Relaxed structures from a DFT study of an O vacancy near the interface of SiO2 on 4H-SiC(1-100)

They can include metastable forms and reference structures, such as a clean host or a free molecule. Learned potentials proposed many of the starting structures, and made any amorphous part.

A periodic cell (C80H4O68Si112, charge +2), relaxed in HSE06:
264
Lattice="12.3112 0 0 0 10.0772 0 -0.1149 0.7693 25.09" pbc="T T T"
Si 7.626 5.19 0.149
Si 4.525 5.263 0.179
C 7.769 7.112 0.199
C 1.511 7.167 0.246
C 4.614 7.178 0.162
H 3.011 10.03 0.211
Si 10.777 5.143 0.329
Si 1.497 5.279 0.327
C 10.759 7.038 0.368
C 6.089 4.594 1.049
Si 3.033 2.789 1.131
C 9.158 4.541 1.086
Si 6.16 7.726 1.075
Si 0.025 2.661 1.171
Si 6.107 2.733 1.179
Si 9.171 2.708 1.213
C 0.001 4.535 1.181
C 3.048 4.671 1.199
Si -0.005 7.741 1.192
Si 3.063 7.746 1.151
Si 9.235 7.698 1.225
C 3.056 9.621 1.228
C 6.149 9.627 1.188
C 9.199 9.607 1.181
C 12.285 9.631 1.203
C 1.55 2.082 2.049
C 4.566 2.097 2.006
C 10.744 2.069 2.022
Si 1.524 0.191 2.093
Si 4.55 0.205 2.118
Si 7.667 0.208 2.088
Si 10.793 0.182 2.127
C 7.639 2.088 2.052
Si 6.117 5.216 2.892
Si 9.189 5.196 2.914
C -0.013 7.096 2.945
C 3.063 7.131 2.928
C 6.151 7.114 2.862
Si 3.053 5.244 2.966
Si 12.295 5.196 2.958
C 9.216 7.092 2.959
Si 1.525 2.707 3.835
Si 4.579 2.713 3.823
Si 7.66 2.706 3.842
Si 10.746 2.699 3.828
C 1.519 4.593 3.846
C 4.595 4.597 3.809
C 7.653 4.588 3.792
C 10.734 4.581 3.802
Si 1.522 7.736 3.845
Si 4.605 7.736 3.809
Si 7.67 7.726 3.822
Si 10.762 7.713 3.848
C 1.512 9.627 3.844
C 4.602 9.628 3.841
C 7.676 9.62 3.82
C 10.744 9.608 3.85
Si -0.02 0.18 4.742
Si 3.048 0.182 4.738
Si 6.138 0.185 4.727
Si 9.209 0.178 4.736
C 3.054 2.075 4.703
C 6.123 2.075 4.685
C 9.208 2.073 4.699
C 12.283 2.075 4.694
Si 1.511 5.221 5.63
Si 4.594 5.222 5.599
Si 7.666 5.222 5.593
Si 10.741 5.217 5.6
C 1.518 7.114 5.612
C 4.603 7.117 5.578
C 7.672 7.115 5.584
C 10.753 7.108 5.606
Si 3.048 2.703 6.485
Si 6.132 2.701 6.469
Si 9.215 2.702 6.494
Si 12.277 2.703 6.487
C 3.057 4.591 6.494
C 6.128 4.587 6.459
C 9.209 4.59 6.472
C 12.271 4.59 6.49
Si -0.026 7.735 6.513
Si 3.062 7.735 6.498
Si 6.139 7.739 6.483
Si 9.213 7.737 6.495
C -0.029 9.624 6.497
C 3.052 9.624 6.49
C 6.141 9.627 6.478
C 9.217 9.627 6.49
C 1.498 2.074 7.348
C 4.595 2.073 7.321
C 7.671 2.075 7.343
C 10.752 2.083 7.386
Si 1.508 10.258 7.387
Si 4.596 10.256 7.365
Si 7.679 10.26 7.377
Si 10.753 10.263 7.401
Si 6.126 5.221 8.239
C 6.148 7.112 8.239
Si 3.057 5.219 8.29
Si 9.212 5.225 8.265
Si 12.263 5.222 8.286
C -0.035 7.114 8.284
C 3.065 7.112 8.269
C 9.214 7.117 8.259
Si 1.488 2.694 9.128
Si 4.598 2.702 9.082
Si 7.669 2.705 9.123
C 1.49 4.584 9.141
C 7.66 4.591 9.087
Si 4.626 7.728 9.146
C 4.602 9.611 9.116
C 7.686 9.63 9.136
Si 10.755 2.71 9.187
C 4.612 4.59 9.16
C 10.729 4.601 9.203
Si 1.516 7.739 9.157
Si 7.679 7.745 9.152
Si 10.733 7.745 9.186
C 1.503 9.625 9.152
C 10.759 9.634 9.167
C 3.055 2.042 9.9
C 6.115 2.067 9.947
C 9.199 2.077 10.01
Si 3.064 10.223 10.008
Si 6.134 10.262 9.991
Si 9.221 10.272 10.046
C -0.013 2.094 10.098
Si -0.021 10.268 10.086
Si 7.65 5.232 10.841
Si 1.482 5.232 10.916
C 1.52 7.122 10.925
C 4.669 7.11 10.922
C 7.684 7.131 10.925
Si 4.651 5.217 10.979
Si 10.718 5.255 11.018
C 10.711 7.148 10.983
Si 3.038 2.696 11.603
Si 6.07 2.674 11.706
C 3.035 4.584 11.73
C 6.142 9.677 11.749
Si 9.212 2.685 11.788
C 6.209 4.547 11.842
C 9.12 4.563 11.774
Si 3.113 7.693 11.769
Si -0.03 7.76 11.804
Si 6.179 7.804 11.824
C 3.078 9.565 11.782
C 9.224 9.696 11.828
Si -0.01 2.75 11.921
C -0.045 4.646 11.917
Si 9.175 7.82 11.868
C -0.017 9.624 11.875
C 1.617 2.047 12.643
C 4.517 2.089 12.576
C 7.606 2.121 12.624
Si 4.595 10.278 12.641
C 10.738 2.086 12.702
Si 1.574 10.218 12.683
Si 7.651 10.333 12.662
Si 10.765 10.293 12.786
O 8.694 4.943 13.124
O 3.283 6.921 13.217
O 12.235 7.099 13.299
Si 2.987 5.332 13.439
O 6.387 7.502 13.446
Si 7.155 4.446 13.511
O 8.97 7.566 13.493
Si 0.08 5.506 13.608
H 10.669 2.477 13.727
O 2.125 2.525 13.919
O 7.314 2.834 13.859
H 4.635 9.823 14.044
Si 3.764 2.777 14.113
O 1.562 5.245 14.176
O 1.738 9.702 14.206
O 7.61 9.726 14.172
O 4.001 4.401 14.306
Si 7.656 8.1 14.32
O 10.825 9.835 14.356
O 6.632 5.122 14.844
O 11.386 5.093 14.798
O 4.195 2.088 15.48
Si 1.765 9.004 15.66
O 2.791 7.742 15.761
O 7.653 7.831 15.913
Si 11.189 9.427 15.886
O 0.238 8.542 15.958
Si 11.342 4.699 16.364
Si 6.108 5.166 16.37
O 11.015 3.117 16.458
O 5.078 6.415 16.468
O 9.955 8.698 16.599
O 2.292 10.112 16.73
O 11.509 0.635 16.791
Si 3.99 7.53 16.843
Si 4.205 2.844 16.911
O 5.492 3.791 16.952
O 2.961 3.859 17.103
O 0.457 4.94 17.13
O 10.14 5.476 17.093
O 4.625 9.027 17.11
O 7.433 5.272 17.24
Si 8.503 8.37 17.217
Si 11.695 2.05 17.46
O 0.929 2.437 17.721
Si 3.59 10.163 17.706
Si 1.534 3.935 17.827
O 4.19 1.576 17.924
O 7.771 9.66 17.943
Si 8.8 5.558 17.988
O 3.27 7.113 18.244
O 8.662 7.163 18.325
O 11.027 2.154 18.926
O 8.885 4.403 19.15
O 3.164 9.624 19.179
O 1.798 4.348 19.372
Si 7.995 10.242 19.464
Si 3.289 8.054 19.557
O 9.556 9.817 19.637
O 7.872 1.821 19.776
O 4.738 7.828 20.243
Si 8.558 3.282 20.29
O 11.618 8.164 20.397
O 6.984 9.359 20.449
Si 11.272 2.186 20.517
O 2.015 7.668 20.452
Si 10.638 9.419 20.751
Si 1.196 4.35 20.859
O 0.185 3.102 21.027
Si 6.094 8.114 21.042
O 11.521 0.67 21.053
O 9.89 2.808 21.092
O 0.385 5.748 21.074
Si 0.565 7.357 21.065
O 6.907 6.714 21.217
O 7.798 4.221 21.436
O 2.427 4.146 21.946
O 9.641 9.095 21.994
Si 7.77 5.69 22.134
O 9.171 6.522 22.416
O 0.568 7.897 22.59
O 5.59 8.421 22.562
Si 9.338 7.99 23.088
O 2.954 8.789 23.061
Si 2.745 4.503 23.481
Si 1.434 8.724 23.634
Si 4.46 8.83 23.593
O 7.266 5.496 23.69
O 0.949 10.3 23.715
O 4.791 10.492 23.719
O 4.094 5.418 23.761
O 10.699 0.894 23.89
O 1.466 5.405 23.927
H 10.73 5.51 24.005
O 7.992 8.442 23.972
O 10.615 8.173 24.075
Si -0.11 1.048 24.59
O 2.899 3.258 24.574
O 5.947 2.726 24.736
Si 5.642 1.177 24.779
Si 9.457 1.22 24.791
O 0.014 2.667 24.779
O 8.982 2.733 24.77

A periodic cell (C80H4O68Si112, charge +1, net moment 1 μB), relaxed in HSE06:
264
Lattice="12.3112 0 0 0 10.0772 0 -0.1149 0.7693 25.09" pbc="T T T"
Si 7.629 5.18 0.17
Si 4.531 5.271 0.182
C 7.772 7.095 0.207
C 1.506 7.183 0.249
C 4.622 7.187 0.166
H 3.04 10.03 0.186
Si 1.49 5.291 0.324
Si 10.763 5.144 0.35
C 10.752 7.038 0.377
Si 3.032 2.787 1.124
C 9.154 4.539 1.115
C 6.088 4.585 1.056
Si 6.171 7.739 1.084
Si 3.067 7.757 1.145
Si -0.002 2.654 1.165
Si 6.114 2.709 1.169
Si 9.175 2.697 1.231
C -0.003 4.536 1.182
C 3.044 4.676 1.194
Si 9.226 7.724 1.229
Si 12.295 7.754 1.194
C 3.056 9.628 1.208
C 6.178 9.63 1.211
C 9.187 9.623 1.218
C 12.251 9.635 1.206
C 1.539 2.085 2.035
C 4.563 2.101 2.001
Si 1.511 0.193 2.06
Si 4.577 0.208 2.059
Si 7.674 0.192 2.131
Si 10.751 0.186 2.113
C 7.639 2.082 2.082
C 10.741 2.076 2.055
Si 6.117 5.213 2.89
Si 9.186 5.2 2.922
C 3.063 7.136 2.926
C 6.155 7.11 2.871
C 12.293 7.098 2.948
Si 3.051 5.248 2.959
Si 12.29 5.198 2.956
C 9.213 7.095 2.966
Si 1.52 2.706 3.821
Si 4.577 2.71 3.809
Si 7.658 2.705 3.848
Si 10.744 2.7 3.834
C 1.518 4.594 3.844
C 4.592 4.597 3.809
C 7.65 4.589 3.804
C 10.732 4.585 3.813
Si 1.52 7.742 3.834
Si 4.606 7.745 3.799
Si 7.67 7.727 3.83
Si 10.758 7.723 3.848
C 1.508 9.631 3.828
C 4.602 9.637 3.817
C 7.675 9.617 3.862
C 10.74 9.615 3.856
Si 3.05 0.183 4.713
Si 6.129 0.185 4.726
Si 9.212 0.179 4.747
Si 12.288 0.182 4.73
C 3.05 2.077 4.697
C 6.117 2.077 4.692
C 9.207 2.075 4.716
C 12.285 2.078 4.701
Si 1.509 5.224 5.622
Si 4.592 5.224 5.591
Si 7.663 5.222 5.594
Si 10.74 5.221 5.6
C 1.515 7.117 5.609
C 4.602 7.12 5.576
C 7.671 7.113 5.595
C 10.751 7.111 5.611
Si 3.045 2.703 6.474
Si 6.127 2.702 6.465
Si 9.213 2.703 6.496
Si 12.277 2.704 6.483
C 3.055 4.593 6.493
C 6.123 4.589 6.463
C 9.208 4.591 6.479
C 12.27 4.593 6.493
Si -0.027 7.738 6.508
Si 3.061 7.738 6.489
Si 6.136 7.741 6.481
Si 9.212 7.739 6.497
C -0.029 9.627 6.495
C 3.05 9.627 6.48
C 6.134 9.629 6.484
C 9.217 9.628 6.505
C 1.498 2.077 7.349
C 4.59 2.075 7.322
C 7.667 2.077 7.348
C 10.753 2.085 7.391
Si 1.508 10.26 7.377
Si 4.591 10.258 7.359
Si 7.675 10.261 7.375
Si 10.754 10.264 7.399
Si 6.123 5.222 8.235
C 6.146 7.114 8.242
Si 3.055 5.22 8.283
Si 9.211 5.226 8.264
Si 12.261 5.223 8.281
C -0.037 7.116 8.285
C 3.063 7.114 8.268
C 9.213 7.118 8.265
Si 1.487 2.695 9.123
Si 4.594 2.703 9.077
Si 7.665 2.706 9.12
C 1.489 4.585 9.142
C 7.657 4.593 9.089
Si 4.623 7.729 9.143
C 1.502 9.627 9.15
C 4.597 9.613 9.117
C 7.683 9.631 9.139
Si 10.754 2.711 9.184
C 4.609 4.592 9.161
C 10.728 4.603 9.205
Si 1.514 7.74 9.152
Si 7.677 7.746 9.151
Si 10.732 7.746 9.184
C 10.758 9.635 9.171
C 3.053 2.044 9.9
C 6.111 2.068 9.947
C 9.197 2.078 10.011
Si 3.061 10.225 10.005
Si 6.13 10.263 9.988
Si 9.219 10.273 10.043
C -0.013 2.095 10.099
Si -0.022 10.269 10.082
Si 7.648 5.233 10.838
Si 1.48 5.233 10.912
C 1.518 7.124 10.924
C 4.667 7.112 10.922
C 7.681 7.132 10.929
Si 4.648 5.218 10.975
Si 10.716 5.256 11.015
C 10.71 7.149 10.986
Si 3.035 2.698 11.599
Si 6.068 2.675 11.702
C 3.033 4.586 11.729
C 6.139 9.678 11.75
Si 9.21 2.685 11.784
C 6.207 4.548 11.842
C 9.119 4.564 11.774
Si 3.11 7.694 11.766
Si -0.031 7.761 11.803
Si 6.176 7.805 11.824
C 3.075 9.567 11.782
C 9.222 9.696 11.828
Si -0.012 2.751 11.916
C -0.047 4.647 11.918
Si 9.173 7.82 11.867
C -0.019 9.625 11.875
C 1.615 2.05 12.64
C 4.514 2.091 12.575
C 7.604 2.122 12.623
Si 4.592 10.279 12.639
C 10.736 2.087 12.702
Si 1.571 10.222 12.679
Si 7.649 10.334 12.659
Si 10.762 10.294 12.784
O 8.693 4.943 13.125
O 3.281 6.921 13.215
O 12.234 7.099 13.3
Si 2.985 5.332 13.435
O 6.385 7.506 13.449
Si 7.154 4.446 13.507
O 8.969 7.568 13.495
Si 0.079 5.506 13.607
H 10.668 2.478 13.726
O 2.122 2.527 13.919
O 7.313 2.835 13.859
H 4.631 9.828 14.043
Si 3.761 2.779 14.108
O 1.561 5.246 14.176
O 1.73 9.717 14.207
O 7.608 9.729 14.172
O 3.999 4.402 14.306
Si 7.655 8.103 14.322
O 10.822 9.837 14.357
O 6.633 5.121 14.841
O 11.387 5.09 14.799
O 4.192 2.088 15.475
O 2.792 7.748 15.736
Si 1.762 9.007 15.654
O 7.654 7.833 15.915
Si 11.188 9.425 15.885
O 0.237 8.538 15.953
Si 11.341 4.69 16.364
Si 6.106 5.166 16.363
O 11.022 3.106 16.453
O 5.074 6.415 16.451
O 9.956 8.694 16.6
O 2.289 10.107 16.733
O 11.515 0.629 16.793
Si 3.987 7.532 16.821
Si 4.201 2.844 16.906
O 5.487 3.792 16.946
O 2.958 3.857 17.099
O 0.454 4.935 17.132
O 10.133 5.457 17.092
O 4.626 9.027 17.086
O 7.426 5.274 17.238
Si 8.506 8.363 17.224
Si 11.699 2.044 17.465
O 0.933 2.434 17.721
Si 3.595 10.158 17.7
Si 1.534 3.933 17.833
O 4.191 1.573 17.916
Si 8.795 5.544 17.992
O 7.776 9.646 17.959
O 3.253 7.114 18.211
O 8.669 7.151 18.324
O 11.031 2.149 18.927
O 8.87 4.385 19.146
O 3.187 9.613 19.174
O 1.804 4.348 19.372
Si 3.318 8.037 19.538
Si 8.005 10.22 19.488
O 9.572 9.802 19.641
O 7.878 1.801 19.788
O 4.789 7.792 20.156
Si 8.554 3.269 20.302
O 11.668 8.179 20.398
Si 11.276 2.187 20.523
O 2.064 7.649 20.454
O 6.995 9.336 20.468
Si 10.658 9.409 20.761
Si 1.204 4.356 20.865
O 0.188 3.109 21.016
Si 6.098 8.077 21.039
O 11.521 0.673 21.058
O 9.896 2.813 21.089
O 0.4 5.759 21.068
Si 0.608 7.365 21.075
O 6.927 6.689 21.212
O 7.792 4.202 21.441
O 2.431 4.155 21.946
O 9.658 9.047 21.981
Si 7.779 5.672 22.15
O 9.19 6.49 22.403
O 5.508 8.326 22.526
O 0.647 7.903 22.59
Si 9.351 7.956 23.091
O 2.962 8.989 23.145
Si 2.742 4.511 23.489
Si 4.497 8.89 23.615
O 7.279 5.492 23.701
Si 1.427 8.793 23.657
O 0.797 10.309 23.703
O 5.043 10.469 23.721
O 4.093 5.422 23.763
O 10.521 0.871 23.933
O 1.462 5.418 23.921
H 10.706 5.506 24.027
O 7.995 8.393 23.96
O 10.631 8.137 24.07
Si 12.029 1.042 24.587
O 2.876 3.265 24.569
Si 6.086 1.12 24.671
Si 9.133 1.176 24.683
O -0.078 2.659 24.776
O 6.009 2.72 24.754
O 8.993 2.783 24.808

A periodic cell (C80H4O68Si112), relaxed in HSE06:
264
Lattice="12.3112 0 0 0 10.0772 0 -0.1149 0.7693 25.09" pbc="T T T"
Si 7.628 5.174 0.188
Si 4.538 5.28 0.182
C 7.772 7.085 0.213
C 4.628 7.196 0.167
H 3.049 10.028 0.178
Si 1.485 5.299 0.322
C 1.503 7.194 0.252
Si 10.75 5.143 0.364
C 10.746 7.036 0.381
Si 6.119 2.68 1.144
Si 3.033 2.785 1.122
C 9.151 4.538 1.136
C 6.086 4.574 1.057
Si 3.072 7.763 1.139
Si 6.178 7.766 1.085
Si 12.287 2.644 1.16
Si 9.175 2.688 1.238
C 12.304 4.534 1.18
C 3.041 4.68 1.189
Si 9.22 7.752 1.227
Si 12.285 7.761 1.193
C 3.054 9.632 1.203
C 6.193 9.642 1.204
C 9.182 9.637 1.238
C 12.224 9.637 1.207
Si 1.5 0.193 2.039
Si 4.606 0.203 2.023
C 1.53 2.086 2.025
C 4.561 2.101 1.997
Si 7.67 0.178 2.148
Si 10.718 0.181 2.114
C 7.637 2.077 2.099
C 10.738 2.077 2.078
Si 6.116 5.209 2.883
Si 9.182 5.204 2.925
C 3.062 7.137 2.925
C 6.156 7.107 2.873
Si 3.051 5.249 2.952
Si 12.286 5.197 2.952
C 9.211 7.097 2.968
C 12.289 7.098 2.95
Si 1.515 2.703 3.811
Si 4.576 2.705 3.795
Si 7.655 2.702 3.846
Si 10.742 2.699 3.838
C 1.515 4.593 3.842
C 4.589 4.596 3.808
C 7.647 4.588 3.812
C 10.731 4.586 3.82
Si 1.518 7.745 3.826
Si 4.609 7.75 3.791
Si 7.669 7.727 3.831
Si 10.752 7.728 3.847
C 1.503 9.633 3.82
C 4.6 9.639 3.808
C 7.672 9.614 3.888
C 10.739 9.617 3.869
Si 3.05 0.181 4.696
Si 6.123 0.183 4.723
Si 12.284 0.181 4.724
C 3.046 2.077 4.693
C 6.112 2.076 4.697
C 9.204 2.074 4.727
C 12.285 2.078 4.707
Si 9.21 0.177 4.753
Si 1.507 5.223 5.615
Si 4.59 5.223 5.583
Si 7.66 5.221 5.592
Si 10.738 5.221 5.598
C 1.513 7.118 5.608
C 4.6 7.12 5.577
C 7.67 7.111 5.603
C 10.748 7.111 5.616
Si 3.042 2.702 6.465
Si 6.122 2.701 6.461
Si 9.211 2.702 6.495
Si 12.277 2.704 6.48
C 3.053 4.593 6.492
C 6.12 4.588 6.466
C 9.206 4.591 6.484
C 12.269 4.593 6.496
Si -0.029 7.739 6.503
Si 3.059 7.739 6.482
Si 6.133 7.741 6.478
Si 9.21 7.739 6.497
C -0.029 9.627 6.498
C 3.046 9.628 6.476
C 6.129 9.628 6.49
C 9.216 9.627 6.516
C 4.585 2.074 7.323
C 1.497 2.076 7.351
C 7.663 2.076 7.351
C 10.752 2.085 7.395
Si 1.507 10.259 7.372
Si 4.586 10.257 7.355
Si 7.671 10.26 7.374
Si 10.754 10.263 7.398
Si 6.121 5.222 8.232
C 6.143 7.113 8.245
Si 3.052 5.22 8.278
Si 9.209 5.225 8.261
Si 12.26 5.223 8.278
C -0.039 7.116 8.287
C 3.061 7.115 8.268
C 9.211 7.118 8.27
Si 1.486 2.695 9.119
Si 4.591 2.702 9.073
Si 7.662 2.705 9.116
C 1.487 4.585 9.143
C 7.655 4.592 9.091
Si 1.512 7.74 9.149
Si 4.62 7.729 9.14
Si 7.674 7.746 9.15
C 4.594 9.613 9.119
C 7.68 9.631 9.144
Si 10.752 2.711 9.181
C 4.606 4.591 9.162
C 10.727 4.603 9.208
Si 10.73 7.746 9.183
C 1.5 9.627 9.151
C 10.757 9.635 9.175
C 3.05 2.043 9.902
C 6.107 2.067 9.949
C 9.195 2.078 10.013
Si 3.058 10.224 10.003
Si 6.127 10.262 9.986
Si 9.217 10.272 10.041
C -0.015 2.095 10.101
Si -0.023 10.268 10.081
Si 7.647 5.233 10.836
Si 1.479 5.233 10.909
C 1.516 7.124 10.926
C 4.665 7.112 10.924
C 7.679 7.132 10.932
Si 4.646 5.218 10.971
Si 10.714 5.255 11.013
C 10.708 7.149 10.989
Si 3.033 2.698 11.597
Si 6.066 2.675 11.699
C 3.031 4.585 11.73
Si 9.208 2.685 11.782
C 6.205 4.547 11.843
C 9.117 4.563 11.774
Si 3.108 7.694 11.764
Si -0.032 7.76 11.802
Si 6.174 7.805 11.825
C 3.072 9.567 11.784
C 6.136 9.678 11.752
C 9.22 9.696 11.83
Si -0.014 2.751 11.914
C -0.049 4.647 11.92
Si 9.171 7.819 11.867
C -0.021 9.624 11.877
C 1.613 2.052 12.64
C 4.512 2.092 12.575
C 7.601 2.122 12.622
Si 4.589 10.28 12.638
C 10.734 2.087 12.703
Si 1.568 10.224 12.677
Si 7.646 10.334 12.658
Si 10.76 10.293 12.784
O 8.692 4.942 13.127
O 3.278 6.92 13.215
O 12.234 7.099 13.302
Si 2.982 5.332 13.432
Si 7.152 4.444 13.502
O 6.383 7.509 13.453
O 8.967 7.57 13.499
Si 0.077 5.505 13.606
H 10.666 2.478 13.727
O 2.119 2.526 13.92
O 7.313 2.834 13.86
H 4.628 9.831 14.044
Si 3.759 2.78 14.106
O 1.559 5.246 14.177
O 1.724 9.728 14.209
O 7.607 9.732 14.174
O 3.995 4.403 14.306
Si 7.655 8.106 14.324
O 10.819 9.838 14.36
O 6.631 5.119 14.837
O 11.389 5.093 14.804
O 4.191 2.091 15.474
O 2.794 7.755 15.719
Si 1.762 9.012 15.651
O 7.657 7.839 15.919
Si 11.187 9.427 15.887
O 0.237 8.54 15.953
Si 11.342 4.689 16.368
Si 6.106 5.168 16.359
O 5.076 6.418 16.439
O 11.027 3.105 16.455
O 9.958 8.695 16.606
O 2.29 10.106 16.735
O 11.519 0.631 16.793
Si 3.987 7.536 16.805
Si 4.201 2.846 16.905
O 5.486 3.795 16.944
O 2.958 3.859 17.1
O 0.456 4.935 17.135
O 10.133 5.452 17.098
O 4.629 9.031 17.067
O 7.429 5.277 17.229
Si 8.507 8.363 17.234
Si 11.702 2.044 17.47
O 0.937 2.435 17.721
Si 3.601 10.157 17.697
Si 1.536 3.936 17.84
O 4.193 1.574 17.912
Si 8.793 5.538 17.998
O 7.78 9.64 17.975
O 3.242 7.118 18.186
O 8.671 7.145 18.326
O 11.036 2.149 18.93
O 8.859 4.373 19.142
O 3.204 9.607 19.169
O 1.811 4.351 19.374
Si 3.344 8.027 19.523
Si 8.014 10.207 19.51
O 9.585 9.794 19.645
O 7.884 1.791 19.798
O 4.835 7.771 20.079
Si 8.549 3.265 20.313
O 11.71 8.196 20.401
Si 11.278 2.192 20.529
O 2.104 7.636 20.451
O 7.003 9.324 20.485
Si 10.673 9.404 20.771
Si 1.212 4.365 20.874
O 0.191 3.12 21.008
Si 6.093 8.06 21.043
O 11.523 0.68 21.06
O 9.901 2.823 21.087
O 0.415 5.772 21.065
Si 0.646 7.377 21.085
O 6.931 6.68 21.221
O 7.784 4.197 21.441
O 2.437 4.16 21.948
O 9.673 9.012 21.971
Si 7.786 5.665 22.164
O 9.207 6.469 22.382
O 5.414 8.276 22.486
O 0.719 7.918 22.589
Si 9.361 7.931 23.093
O 2.972 9.136 23.218
Si 2.744 4.516 23.498
Si 4.531 8.955 23.633
O 7.293 5.492 23.711
Si 1.431 8.848 23.678
O 0.688 10.309 23.697
O 5.234 10.441 23.715
O 4.093 5.424 23.764
O 1.459 5.424 23.917
O 7.997 8.343 23.944
O 10.386 0.855 23.951
H 10.685 5.499 24.043
O 10.645 8.11 24.065
Si 11.896 1.031 24.581
Si 6.39 1.095 24.603
Si 8.918 1.175 24.646
O 2.861 3.267 24.567
O 12.165 2.646 24.774
O 6.046 2.699 24.761
O 9.008 2.813 24.83
